Relaxed surfaces of Ti4Si5Al3 (Amm2)

Miller indices refer to the conventional cell with roughly a = 7.2 Å, b = 3.6 Å, c = 13.7 Å. A slab's termination, or an adsorbate's site, needn't be the most stable one. Unless it was free, the lattice is the bulk crystal's, which may come from another functional.

A (001) slab (6 Al, 10 Si and 8 Ti atoms), relaxed in r2SCAN with the first 8 atoms held:
24
Lattice="3.6631 0 0 0 7.2493 0 0 0 26.3256" pbc="T T F"
Ti 0 1.775 11.899
Ti 0 5.474 11.899
Si 1.832 3.625 12.207
Si 1.832 0 12.336
Si 1.832 1.83 13.99
Si 1.832 5.419 13.99
Ti 0 3.625 14.311
Ti 0 0 14.384
Si 0 1.824 7.496
Si 0 5.425 7.496
Ti 1.832 3.625 7.644
Ti 1.832 0 7.739
Si 0 0 9.782
Al 1.832 1.785 9.787
Al 0 3.625 9.778
Al 1.832 5.465 9.787
Si 1.832 0 16.488
Al 0 1.772 16.464
Al 1.832 3.625 16.472
Al 0 5.477 16.464
Ti 1.832 1.774 18.562
Ti 1.832 5.475 18.562
Si 0 3.625 18.672
Si 0 0 18.847

A (001) slab (6 Al, 10 Si and 8 Ti atoms), relaxed in r2SCAN with the first 8 atoms held:
24
Lattice="3.6631 0 0 0 7.2493 0 0 0 25.9305" pbc="T T F"
Si 0 1.83 11.547
Si 0 5.419 11.547
Ti 1.832 0 11.94
Ti 1.832 3.625 11.867
Si 0 0 14.027
Al 1.832 1.777 13.99
Al 0 3.625 14.024
Al 1.832 5.472 13.99
Si 1.832 0 7.426
Al 0 1.684 7.381
Al 1.832 3.625 7.414
Al 0 5.565 7.381
Ti 1.832 1.77 9.412
Ti 1.832 5.479 9.412
Si 0 3.625 9.768
Si 0 0 9.9
Ti 0 1.774 16.125
Ti 0 5.475 16.125
Si 1.832 3.625 16.346
Si 1.832 0 16.483
Si 1.832 1.821 18.265
Ti 0 3.625 18.335
Si 1.832 5.428 18.265
Ti 0 0 18.394

A (213) slab (15 Al, 25 Si and 20 Ti atoms), relaxed in r2SCAN with the first 12 atoms held:
60
Lattice="8.6187 0 0 -3.948 9.1875 0 0 0 23.8991" pbc="T T F"
Si 3.444 2.492 11.825
Si -2.839 7.058 11.804
Si 5.355 0.077 11.949
Ti 0.666 2.4 11.853
Al 6.494 2.36 11.909
Al -0.931 4.672 11.947
Ti 3.001 7.053 11.899
Ti 2.58 0.027 12.012
Si 2.071 4.606 12.031
Ti 4.859 4.649 11.976
Al 0.211 7.009 11.952
Si 4.505 9.15 12.095
Si 5.863 1.257 7.287
Al 2.47 5.719 7.266
Si -0.444 5.901 7.32
Si 1.415 3.465 7.438
Al 0.168 1.292 7.516
Si 4.595 3.386 7.503
Si -1.795 8.012 7.467
Al 3.703 8.004 7.468
Ti 3.066 1.313 7.566
Ti 5.45 5.832 7.577
Ti 0.839 8.148 7.587
Ti -1.419 3.493 7.668
Al 0.285 4.122 9.646
Ti 3.038 4.14 9.604
Si 5.762 4.221 9.633
Al 1.453 6.439 9.646
Ti -3.278 8.809 9.636
Si -0.516 8.797 9.616
Si 7.698 1.862 9.738
Ti -1.423 6.399 9.742
Al 2.563 8.792 9.704
Ti 4.911 1.776 9.777
Si 4.363 6.373 9.801
Si 2.135 1.727 9.865
Si 3.505 5.285 14.043
Si 1.147 0.726 14.06
Ti 6.946 0.651 14.084
Al 4.146 0.61 14.164
Si -0.271 2.879 14.232
Ti 2.5 2.898 14.207
Al 5.322 2.929 14.195
Al -2.13 5.265 14.199
Ti 0.683 5.296 14.161
Si -0.967 7.534 14.203
Si 2.191 7.423 14.287
Ti 4.898 7.471 14.266
Ti 0.716 8.085 16.22
Ti 0.07 1.211 16.276
Ti 7.002 3.583 16.294
Ti 2.508 5.811 16.317
Al 2.914 1.158 16.448
Al 4.101 3.526 16.44
Si 5.275 5.715 16.398
Si 3.335 8.306 16.42
Si 5.919 1.223 16.522
Si 1.081 3.63 16.453
Al -2.139 7.974 16.474
Si -0.211 5.742 16.646
